Relaxed point defects in InF2Br3Cs2 (P4/mmm)

Each is one defect in a periodic cell, named by the atoms that it adds and removes. Nearby atoms may have rearranged, and its site needn't be the most stable one. Unless it was free, the lattice is the bulk crystal's, which may come from another functional.

In in place of one F atom (Br18Cs12F11In7, charge -4), loosely relaxed in r2SCAN+rVV10:
48
Lattice="4.2417 -8.4835 0 8.4835 8.4835 0 0 4.2417 13.3364" pbc="T T T"
F 7.868 -2.464 0
In 8.758 -0.399 0.02
In 8.239 4.716 0.022
F 7.818 6.721 0.021
In 4.521 -8.101 0.06
F 1.73 -3.261 0.059
F 10.637 1.992 1.52
Br 4.36 -0.111 2.649
Br 4.272 4.13 2.667
Br 8.299 4.386 2.683
Br 4.479 -4.207 2.863
Br 8.355 -0.209 2.92
Br 8.645 8.265 2.944
Cs 10.625 2.078 4.197
Cs 2.237 -2.299 4.54
Cs 2.166 2.001 4.519
Cs 6.412 2.064 4.465
Cs 6.344 6.37 4.628
Cs 6.422 -2.247 4.701
Br 4.294 -0.096 6.516
Br 8.506 4.171 6.511
Br 4.28 -4.383 6.643
Br 8.509 -0.071 6.729
Br 4.327 4.147 6.663
Br 8.521 8.403 6.732
Cs 6.39 2.019 8.605
Cs 10.586 2.08 8.64
Cs 2.204 2.006 8.726
Cs 6.405 -2.266 8.78
Cs 10.626 6.275 8.845
Cs 6.414 6.355 8.837
Br 4.379 -0.068 10.289
Br 8.414 4.101 10.323
Br 4.321 -4.432 10.372
Br 8.474 -0.106 10.642
Br 4.347 4.16 10.62
Br 8.388 8.617 10.647
In 10.514 6.202 12.69
F 4.702 2.033 13.243
F 6.354 -0.718 13.308
In 4.007 -0.114 13.318
F 2.477 4.043 13.316
In 4.526 4.081 13.315
F 6.561 4.313 13.298
F 4.531 6.216 13.304
F 8.332 6.906 13.331
In 4.076 8.263 13.322
F 6.128 8.716 13.302

In in place of one F atom (Br18Cs12F11In7, charge +3, atomic moments summing to 0.8 μB), loosely relaxed in r2SCAN+rVV10:
48
Lattice="4.2417 -8.4835 0 8.4835 8.4835 0 0 4.2417 13.3364" pbc="T T T"
In 8.54 -4.141 0.025
F 6.428 -3.581 0.029
F 9.045 -2.07 0.037
F 3.593 -1.911 0.045
In 4.181 0.177 0.015
F 10.733 0.41 0.044
F 10.704 3.785 0.017
In 4.346 -3.792 0.09
F 2.037 0.532 0.067
In 8.606 8.245 0.132
In 8.386 -0.132 0.18
In 8.469 4.185 0.191
Br 4.324 -4.504 2.479
Br 4.333 -0.012 2.561
Br 4.261 4.272 2.583
Br 8.435 8.434 2.617
Br 8.51 0.027 2.678
Br 8.541 4.2 2.695
Cs 2.247 -2.16 4.465
Cs 6.404 -2.168 4.61
Cs 2.244 2.064 4.595
Cs 6.349 2.115 4.632
Cs 10.623 2.075 4.689
Cs 6.344 6.303 4.677
Br 8.54 8.44 6.644
Br 4.318 -4.32 6.654
Br 4.301 -0.027 6.705
Br 8.512 -0.019 6.719
Br 4.26 4.206 6.744
Br 8.511 4.192 6.695
Cs 10.667 6.301 8.285
Cs 6.451 -2.149 8.751
Cs 10.666 2.045 8.773
Cs 2.183 2.082 8.759
Cs 6.382 2.117 8.783
Cs 6.354 6.347 8.82
Br 8.476 0.072 10.791
Br 4.227 4.19 10.8
Br 4.22 -4.188 10.912
Br 8.639 4.286 10.876
Br 8.676 8.347 10.861
Br 4.317 -0.218 10.972
In 10.465 6.3 11.844
F 6.323 4.042 13.308
F 8.635 6.277 13.285
F 4.269 6.487 13.317
F 6.437 8.379 13.308
F 8.855 10.462 13.299

In in place of one F atom (Br18Cs12F11In7, charge +1, atomic moments summing to 0.6 μB), loosely relaxed in r2SCAN+rVV10:
48
Lattice="4.2417 -8.4835 0 8.4835 8.4835 0 0 4.2417 13.3364" pbc="T T T"
F 6.399 -4.497 0.026
In 4.339 -4.1 0.045
F 8.324 -2.181 0.045
F 10.51 -0.164 0.045
In 4.253 0.077 0.019
F 2.192 0.386 0.045
F 4.61 2.148 0.023
F 8.677 2.125 0.034
In 4.285 4.212 0.028
In 4.316 -8.381 0.059
F 4.133 -2.052 0.061
In 8.397 -0.097 0.115
F 10.636 4.18 0.082
In 8.469 4.375 0.087
F 8.722 6.462 0.071
Br 4.287 -4.363 2.577
Br 4.303 -0.007 2.615
Br 4.272 4.239 2.619
Br 8.479 4.222 2.642
Br 8.46 0.038 2.672
Br 8.486 8.509 2.688
Cs 2.166 -2.126 4.484
Cs 6.403 -2.147 4.579
Cs 2.203 2.082 4.574
Cs 6.36 2.127 4.616
Cs 10.607 2.101 4.626
Cs 6.362 6.373 4.602
Br 4.29 -4.286 6.599
Br 4.305 -0.015 6.683
Br 8.505 -0.011 6.708
Br 4.281 4.248 6.709
Br 8.514 4.246 6.673
Br 8.516 8.468 6.696
Cs 10.677 6.322 8.515
Cs 2.203 2.076 8.723
Cs 6.404 -2.148 8.792
Cs 10.613 2.083 8.807
Cs 6.439 2.17 8.787
Cs 6.39 6.372 8.847
Br 4.343 -4.379 10.667
Br 8.487 -0.003 10.771
Br 4.351 0.064 10.802
Br 4.253 4.226 10.761
Br 8.543 4.274 10.816
Br 8.581 8.469 10.824
In 10.8 6.249 12.134
F 6.345 4.129 13.321
F 6.397 8.7 13.334

In in place of one F atom (Br18Cs12F11In7, charge -1, atomic moments summing to 0.8 μB), loosely relaxed in r2SCAN+rVV10:
48
Lattice="4.2417 -8.4835 0 8.4835 8.4835 0 0 4.2417 13.3364" pbc="T T T"
In 4.284 -4.411 0.038
F 6.456 -4.315 0.048
F 4.544 -2.235 0.013
In 4.268 -0.146 0.014
F 6.361 0.124 0.021
F 4.144 2.011 0.017
F 8.589 2.2 0.045
F 6.341 4.063 0.017
In 4.253 4.154 0.026
In 4.452 -8.195 0.128
F 8.498 -2.163 0.057
F 2.26 -0.53 0.059
In 8.417 -0.037 0.081
F 10.467 0.116 0.065
In 8.398 4.465 0.063
F 10.463 4.524 0.081
F 8.22 6.532 0.084
Br 4.306 -0.013 2.636
Br 4.3 4.216 2.644
Br 8.428 -0.007 2.679
Br 8.403 4.248 2.67
Br 4.268 -4.258 2.761
Br 8.459 8.449 2.896
Cs 2.146 -2.127 4.493
Cs 6.388 -2.163 4.562
Cs 2.146 2.094 4.557
Cs 6.363 2.117 4.575
Cs 10.586 2.141 4.571
Cs 6.326 6.37 4.624
Br 4.263 -4.255 6.613
Br 4.299 0.006 6.568
Br 8.489 -0.003 6.686
Br 4.273 4.243 6.695
Br 8.463 4.272 6.67
Br 8.44 8.517 6.748
Cs 10.653 6.408 8.519
Cs 6.421 2.163 8.736
Cs 6.384 -2.132 8.789
Cs 2.143 2.116 8.768
Cs 10.547 2.158 8.783
Cs 6.374 6.385 8.86
Br 4.238 -4.26 10.49
Br 4.328 0.086 10.49
Br 8.507 0.005 10.747
Br 4.278 4.232 10.729
Br 8.417 4.218 10.773
Br 8.408 8.585 10.759
In 10.806 6.378 12.038

In in place of one F atom (Br18Cs12F11In7, charge -3, atomic moments summing to 0.7 μB), loosely relaxed in r2SCAN+rVV10:
48
Lattice="4.2417 -8.4835 0 8.4835 8.4835 0 0 4.2417 13.3364" pbc="T T T"
In 8.267 4.576 0.03
F 1.778 -3.321 0.08
In 0.359 0.108 0.084
F 10.614 2.068 1.816
Br 4.323 -0.093 2.584
Br 4.241 4.124 2.594
Br 4.439 -4.225 2.729
Br 8.303 4.347 2.67
Br 8.375 -0.193 2.821
Br 8.625 8.246 2.966
Cs 6.397 2.069 4.449
Cs 10.63 2.053 4.439
Cs 2.24 -2.321 4.509
Cs 2.147 2.031 4.499
Cs 6.388 -2.235 4.602
Cs 6.311 6.35 4.594
Br 4.271 -0.074 6.525
Br 8.494 4.193 6.549
Br 4.293 -4.337 6.634
Br 4.287 4.168 6.641
Br 8.48 -0.057 6.722
Br 8.517 8.41 6.759
Cs 6.393 2.074 8.603
Cs 2.166 2.065 8.712
Cs 10.599 2.082 8.694
Cs 6.372 -2.205 8.754
Cs 10.625 6.312 8.839
Cs 6.405 6.375 8.792
Br 4.302 -4.35 10.423
Br 4.33 0.035 10.373
Br 8.415 4.143 10.375
Br 8.461 -0.078 10.625
Br 4.333 4.196 10.613
Br 8.461 8.571 10.673
In 10.795 6.097 13.104
F 6.253 -0.438 13.217
F 4.691 2.002 13.216
In 8.297 -0.165 13.282
In 3.963 -0.034 13.253
F 8.16 1.903 13.275
F 2.451 3.775 13.255
In 8.728 4.047 13.289
In 4.498 4.084 13.276
F 6.547 4.34 13.252
F 4.273 6.208 13.27
F 8.484 6.772 13.299
F 6.172 8.479 13.263
F 7.828 10.825 13.329

In in place of one Br atom (Br17Cs12F12In7, charge +2), loosely relaxed in r2SCAN+rVV10:
48
Lattice="4.2417 -8.4835 0 8.4835 8.4835 0 0 4.2417 13.3364" pbc="T T T"
In 4.31 -4.192 0.045
In 4.231 0.021 0.047
F 10.733 0.035 0.044
F 4.356 2.154 0.043
In 4.275 4.248 0.015
F 8.462 6.538 0.045
F 6.427 -4.138 0.065
F 4.29 -2.085 0.055
F 6.457 4.561 0.143
F 4.258 -6.385 0.153
F 8.792 -2.033 0.151
F 2.033 0.042 0.217
In 6.532 6.595 1.638
Br 8.38 0.165 2.521
Br 4.269 -4.288 2.622
Br 4.263 0.056 2.617
Br 8.586 4.188 2.562
Br 4.34 4.316 2.62
Cs 2.138 -2.117 4.519
Cs 6.372 -2.095 4.534
Cs 10.637 2.083 4.562
Cs 2.168 2.163 4.573
Cs 6.366 2.176 4.653
Cs 6.301 6.295 5.13
Br 4.251 -4.221 6.633
Br 4.269 0.018 6.619
Br 8.519 8.506 6.579
Br 8.467 0.055 6.702
Br 8.513 4.231 6.737
Br 4.213 4.216 6.77
Cs 10.62 2.08 8.649
Cs 6.398 -2.032 8.683
Cs 2.187 2.048 8.725
Cs 10.583 6.45 8.689
Cs 6.312 2.153 8.917
Cs 6.358 6.311 9.049
Br 4.257 -4.215 10.41
Br 8.675 4.191 10.74
Br 4.277 -0.128 10.815
Br 8.539 0.094 10.807
Br 3.999 4.263 10.823
Br 8.481 8.627 10.754
In 4.328 -4.108 12.91
F 6.356 4.237 13.194
F 8.526 6.438 13.213
F 2.195 0.159 13.334
In 8.439 4.349 13.267
In 8.611 8.532 13.297

In in place of one Br atom (Br17Cs12F12In7, charge +4), loosely relaxed in r2SCAN+rVV10:
48
Lattice="4.2417 -8.4835 0 8.4835 8.4835 0 0 4.2417 13.3364" pbc="T T T"
F 4.292 -2.164 0.082
In 4.261 -0.067 0.106
F 4.556 2.078 0.086
F 8.253 6.575 0.127
F 6.36 -4.509 0.176
In 4.242 -4.27 0.161
F 6.446 -0.14 0.22
F 2.031 0.006 0.226
F 8.436 2.2 0.284
F 10.589 4.323 0.33
F 4.033 -6.494 0.366
In 6.273 6.333 1.166
Br 4.504 4.536 2.401
Br 9.148 -0.248 2.464
Br 8.146 4.888 2.494
Br 4.291 -4.218 2.719
Br 4.249 0.079 2.656
Cs 6.409 -2.039 4.585
Cs 2.188 2.211 4.623
Cs 6.418 2.173 4.615
Cs 2.206 -2.028 4.659
Cs 10.638 2.282 4.696
Cs 6.37 6.421 5.14
Br 4.32 0.072 6.6
Br 8.535 8.605 6.647
Br 4.293 -4.198 6.655
Br 8.458 0.133 6.68
Br 4.248 4.248 6.677
Br 8.508 4.269 6.74
Cs 6.398 -2.051 8.633
Cs 10.594 2.122 8.634
Cs 10.654 6.475 8.578
Cs 2.281 2.101 8.698
Cs 6.266 2.176 8.829
Cs 6.318 6.394 8.894
Br 4.268 -4.241 10.417
Br 8.446 0.095 10.684
Br 8.591 4.389 10.677
Br 8.559 8.562 10.714
Br 4.148 4.311 10.895
Br 4.208 -0.229 10.956
In 4.362 -4.071 12.865
In 8.424 4.388 13.165
In 4.134 8.308 13.166
In 8.616 8.492 13.207
F 6.421 8.826 13.246
F 8.748 2.167 13.274
F 10.694 4.015 13.317

In in place of one Br atom (Br17Cs12F12In7, charge -2, atomic moments summing to 0.6 μB), relaxed in r2SCAN+rVV10:
48
Lattice="4.2417 -8.4835 0 8.4835 8.4835 0 0 4.2417 13.3364" pbc="T T T"
F 4.256 -2.124 0.023
In 8.469 -0.001 0.008
F 4.251 -6.351 0.073
F 2.139 0 0.143
In 4.237 -0.003 0.051
F 6.349 -0.007 0.051
F 10.574 -0.003 0.104
In 8.477 8.48 0.143
Br 4.202 4.229 2.604
Br 8.441 4.244 2.586
Br 4.283 -4.258 2.657
Br 4.255 -0.002 2.717
Br 8.445 -0.009 2.687
Br 8.478 8.504 2.912
Cs 2.155 -2.213 4.513
Cs 6.364 2.144 4.524
Cs 10.509 2.201 4.522
Cs 6.291 6.284 4.498
Cs 6.366 -2.124 4.56
Cs 2.189 2.174 4.569
Br 4.276 -4.188 6.659
Br 4.309 0.013 6.664
Br 8.392 -0.018 6.661
Br 4.231 4.244 6.661
Br 8.429 4.189 6.668
In 8.481 8.486 6.663
Cs 6.348 -2.14 8.802
Cs 6.346 2.127 8.77
Cs 2.174 2.201 8.823
Cs 10.545 2.22 8.815
Cs 6.274 6.306 8.758
Cs 10.68 6.287 8.802
Br 8.472 8.461 10.41
Br 4.262 0.007 10.639
Br 8.458 0.005 10.609
Br 4.272 -4.239 10.74
Br 4.254 4.251 10.724
Br 8.425 4.258 10.668
F 2.135 -0.006 13.221
F 6.328 8.483 13.19
In 8.475 8.482 13.18
In 4.24 -0.003 13.319
F 6.36 0.005 13.27
In 8.472 -0.002 13.276
F 8.451 2.12 13.306
F 8.463 6.347 13.253
F 4.236 6.361 13.329
F 8.481 10.602 13.326

In in place of one Br atom (Br17Cs12F12In7, charge +3, atomic moments summing to 0.7 μB), loosely relaxed in r2SCAN+rVV10:
48
Lattice="4.2417 -8.4835 0 8.4835 8.4835 0 0 4.2417 13.3364" pbc="T T T"
F 6.377 -0.17 0.012
F 4.501 2.105 0.042
F 6.429 4.6 0.043
F 6.406 -4.366 0.121
F 2.165 -4.209 0.138
In 4.286 -4.247 0.089
F 4.238 -2.138 0.051
F 8.777 -2.075 0.069
F 10.719 -0.137 0.101
In 4.235 -0.036 0.058
F 8.389 2.197 0.074
F 8.361 6.536 0.145
F 2.032 0.014 0.212
F 4.151 -6.449 0.267
In 6.344 6.4 1.423
Br 8.664 0.003 2.52
Br 4.447 4.429 2.516
Br 4.258 0.083 2.618
Br 8.404 4.449 2.551
Br 4.29 -4.223 2.658
Cs 2.178 -2.05 4.578
Cs 6.388 -2.059 4.563
Cs 2.196 2.216 4.581
Cs 6.414 2.154 4.612
Cs 10.616 2.242 4.598
Cs 6.36 6.4 5.076
Br 4.276 -4.188 6.646
Br 4.295 0.058 6.617
Br 8.52 8.584 6.582
Br 8.484 0.09 6.685
Br 4.272 4.266 6.694
Br 8.495 4.281 6.733
Cs 10.619 2.123 8.644
Cs 10.615 6.49 8.64
Cs 6.404 -2.033 8.663
Cs 2.23 2.101 8.715
Cs 6.297 2.178 8.874
Cs 6.358 6.367 8.943
Br 4.247 -4.22 10.434
Br 8.505 0.113 10.741
Br 8.662 4.298 10.747
Br 4.074 4.299 10.843
Br 8.52 8.627 10.758
Br 4.271 -0.166 10.874
In 4.332 -4.116 12.917
In 8.413 4.355 13.244
In 4.218 8.39 13.241
In 8.615 8.512 13.269

In in place of one Br atom (Br17Cs12F12In7, charge +1, atomic moments summing to 0.7 μB), loosely relaxed in r2SCAN+rVV10:
48
Lattice="4.2417 -8.4835 0 8.4835 8.4835 0 0 4.2417 13.3364" pbc="T T T"
F 2.182 -4.19 -0.001
In 4.309 -4.128 0.024
F 6.439 -4.101 0.04
F 4.258 -2.046 0.043
In 4.275 0.063 0.035
F 4.457 2.18 0.04
In 4.287 4.265 0.02
F 4.3 -6.207 0.133
F 8.756 -2.067 0.139
F 6.437 4.511 0.13
F 2.208 0.126 0.199
In 6.662 6.68 1.537
Br 4.285 -4.176 2.642
Br 4.341 0.073 2.645
Br 8.396 0.088 2.563
Br 8.539 4.158 2.577
Br 4.322 4.319 2.64
Cs 2.105 -2.078 4.481
Cs 10.653 2.084 4.502
Cs 2.146 2.158 4.53
Cs 6.372 -2.072 4.608
Cs 6.382 2.146 4.661
Cs 6.281 6.285 5.039
Br 4.232 -4.235 6.609
Br 4.218 0.016 6.65
Br 8.513 8.491 6.586
Br 8.498 0.053 6.743
Br 8.547 4.23 6.681
Br 4.169 4.202 6.753
Cs 10.678 2.141 8.732
Cs 10.652 6.383 8.723
Cs 6.356 -2.055 8.753
Cs 2.109 2.117 8.78
Cs 6.333 2.129 8.822
Cs 6.344 6.348 8.92
Br 4.294 -4.178 10.699
Br 8.526 4.211 10.672
Br 8.504 8.475 10.683
Br 4.27 0.029 10.759
Br 8.541 0.083 10.783
Br 4.153 4.29 10.769
F 6.355 4.12 13.218
F 8.343 6.387 13.232
In 4.341 -4.082 13.294
In 8.411 4.296 13.251
F 10.51 4.275 13.32
In 8.586 8.453 13.265
F 8.471 10.555 13.301

In in place of one Br atom (Br17Cs12F12In7, charge -1, atomic moments summing to 0.2 μB), relaxed in r2SCAN+rVV10:
48
Lattice="4.2417 -8.4835 0 8.4835 8.4835 0 0 4.2417 13.3364" pbc="T T T"
F 4.261 -2.118 0.008
In 8.464 -0.009 0.034
F 4.253 -6.336 0.077
F 2.148 0 0.14
In 4.238 0 0.058
F 6.345 -0.006 0.065
F 10.566 -0.005 0.09
In 8.477 8.486 0.14
Br 8.423 4.18 2.54
Br 4.318 -4.184 2.612
Br 4.214 4.234 2.582
Br 4.249 -0.002 2.71
Br 8.46 -0.008 2.689
Br 8.471 8.504 2.832
Cs 2.128 -2.251 4.417
Cs 10.547 2.253 4.428
Cs 6.319 6.239 4.422
Cs 6.354 2.109 4.549
Cs 2.166 2.229 4.475
Cs 6.378 -2.087 4.587
Br 4.253 -4.176 6.658
Br 4.05 -0.005 6.67
Br 8.656 0.002 6.653
Br 4.232 4.242 6.66
Br 8.45 4.177 6.665
In 8.477 8.484 6.665
Cs 6.327 2.085 8.742
Cs 6.356 -2.106 8.779
Cs 2.148 2.244 8.905
Cs 10.58 2.255 8.913
Cs 10.641 6.231 8.899
Cs 6.295 6.251 8.854
Br 8.479 8.469 10.49
Br 4.242 0.003 10.639
Br 8.463 0.005 10.618
Br 4.243 4.25 10.745
Br 8.392 4.183 10.715
Br 4.29 -4.175 10.78
F 2.145 -0.002 13.237
F 6.32 8.484 13.19
In 8.475 8.478 13.181
In 4.247 0.005 13.293
F 6.365 0.003 13.256
In 8.472 -0.004 13.27
F 8.446 2.114 13.319
F 8.461 6.333 13.25
F 4.236 6.361 13.327
F 8.48 10.604 13.323

In in place of one Cs atom (Br18Cs11F12In7, charge +2), relaxed in r2SCAN+rVV10:
48
Lattice="4.2417 -8.4835 0 8.4835 8.4835 0 0 4.2417 13.3364" pbc="T T T"
F 6.296 -4.367 0.023
F 2.051 0.031 0.023
F 10.565 4.156 0.034
In 8.395 -0.059 0.139
F 10.543 -0.036 0.077
F 8.38 2.074 0.056
In 8.414 4.188 0.079
F 8.393 6.327 0.101
F 4.141 -2.184 0.207
F 6.244 -0.093 0.193
F 6.26 4.164 0.226
F 8.418 -2.223 0.261
Br 4.37 -4.533 2.54
Br 8.53 8.576 2.487
Br 3.922 0.158 2.58
Br 3.854 3.848 2.635
Br 8.381 -0.009 2.717
Br 8.547 4.227 2.67
In 1.948 1.972 2.764
Cs 6.206 6.202 4.375
Cs 2.13 -2.046 4.721
Cs 6.258 2.05 4.701
Cs 10.601 2.176 4.666
Cs 6.29 -2.297 4.768
Br 1.601 1.68 5.244
Br 8.674 -0.051 6.673
Br 4.312 4.287 6.738
Br 8.425 4.435 6.689
Br 4.011 -4.133 6.896
Br 4.331 -0.15 6.851
Cs 2.132 2.128 8.618
Cs 6.409 2.099 8.677
Cs 6.402 -2.163 8.837
Cs 10.479 2.207 8.844
Cs 6.319 6.294 8.942
Cs 10.538 6.347 9.062
Br 4.251 -4.315 10.649
Br 8.463 0.02 10.732
Br 4.254 0.075 10.667
Br 4.236 4.081 10.701
Br 8.369 8.585 10.815
Br 8.366 4.113 10.9
In 4.169 -0.038 13.195
In 4.174 4.161 13.232
In 12.634 4.172 13.17
F 4.26 -2.172 13.294
In 8.423 -0.057 13.273
F 4.103 6.296 13.321

In in place of one Cs atom (Br18Cs11F12In7, charge +3, atomic moments summing to 0.7 μB), loosely relaxed in r2SCAN+rVV10:
48
Lattice="4.2417 -8.4835 0 8.4835 8.4835 0 0 4.2417 13.3364" pbc="T T T"
F 4.266 -6.41 0.015
F 4.086 2.067 0.031
F 8.403 2.07 0.009
F 6.286 -4.366 0.065
In 8.398 -0.06 0.133
F 10.561 -0.036 0.108
F 2.047 0.05 0.082
In 8.405 4.189 0.072
F 10.563 4.169 0.059
F 4.126 -2.177 0.232
F 8.409 -2.218 0.249
F 6.243 -0.083 0.224
F 6.254 4.182 0.182
F 8.44 6.343 0.151
Br 4.376 -4.528 2.589
Br 3.935 0.192 2.628
Br 3.883 3.894 2.636
Br 8.577 8.638 2.584
Br 8.379 -0.022 2.703
In 1.996 2.028 2.703
Br 8.42 4.171 2.65
Cs 6.236 6.221 4.439
Cs 2.115 -2.216 4.451
Cs 10.495 2.084 4.572
Cs 6.355 -2.204 4.652
Cs 6.245 2.075 4.693
Br 1.799 1.875 5.33
Br 4.204 -4.385 6.615
Br 4.068 -0.214 6.701
Br 8.571 -0.036 6.699
Br 8.531 4.438 6.718
Br 4.299 4.299 6.772
Cs 6.38 2.114 8.676
Cs 6.372 -2.145 8.767
Cs 2.153 2.095 8.822
Cs 10.468 2.164 8.848
Cs 6.353 6.318 8.948
Cs 10.465 6.33 9.144
Br 4.272 -4.303 10.671
Br 4.295 0.034 10.682
Br 8.413 -0.003 10.71
Br 4.226 4.137 10.731
Br 8.366 8.6 10.821
Br 8.335 4.069 10.9
In 4.167 -0.032 13.213
In 8.416 -0.047 13.241
In 12.645 4.182 13.209
In 4.175 4.176 13.26

In in place of one Cs atom (Br18Cs11F12In7, charge +1, atomic moments summing to 0.7 μB), loosely relaxed in r2SCAN+rVV10:
48
Lattice="4.2417 -8.4835 0 8.4835 8.4835 0 0 4.2417 13.3364" pbc="T T T"
In 8.422 -4.287 0.034
F 4.124 2.061 0.037
In 8.416 4.177 0.037
F 4.266 -6.423 0.081
F 6.29 -4.352 0.085
F 4.092 -2.176 0.112
F 6.278 -0.09 0.076
In 8.402 -0.05 0.108
F 6.288 4.186 0.118
F 8.434 -2.183 0.196
F 2.044 0.072 0.193
In 1.911 1.903 2.466
Br 8.28 8.363 2.522
Br 4.228 -4.306 2.591
Br 4.171 -0.01 2.632
Br 8.488 4.203 2.641
Br 8.391 0.006 2.696
Br 4.033 3.998 2.672
Cs 6.211 6.21 4.446
Cs 10.636 2.2 4.644
Cs 6.302 -2.354 4.742
Cs 2.117 -2.021 4.662
Cs 6.238 2.042 4.714
Br 1.583 1.628 5.088
Br 8.664 -0.005 6.723
Br 8.422 4.442 6.738
Br 4.319 4.304 6.789
Br 4.038 -4.149 6.893
Br 4.348 -0.162 6.852
Cs 2.129 2.107 8.534
Cs 6.384 2.11 8.752
Cs 6.42 -2.136 8.852
Cs 10.495 2.215 8.909
Cs 6.278 6.313 9.013
Cs 10.563 6.346 9.06
Br 4.343 -4.31 10.719
Br 4.246 0.049 10.732
Br 8.421 8.554 10.738
Br 8.419 0.029 10.8
Br 4.138 4.088 10.765
Br 8.354 4.153 10.843
In 12.634 4.16 13.25
In 4.158 -0.042 13.285
In 4.179 4.172 13.323
F 10.525 4.226 13.27
F 8.363 6.312 13.322
F 10.539 8.33 13.315
F 8.449 10.537 13.328
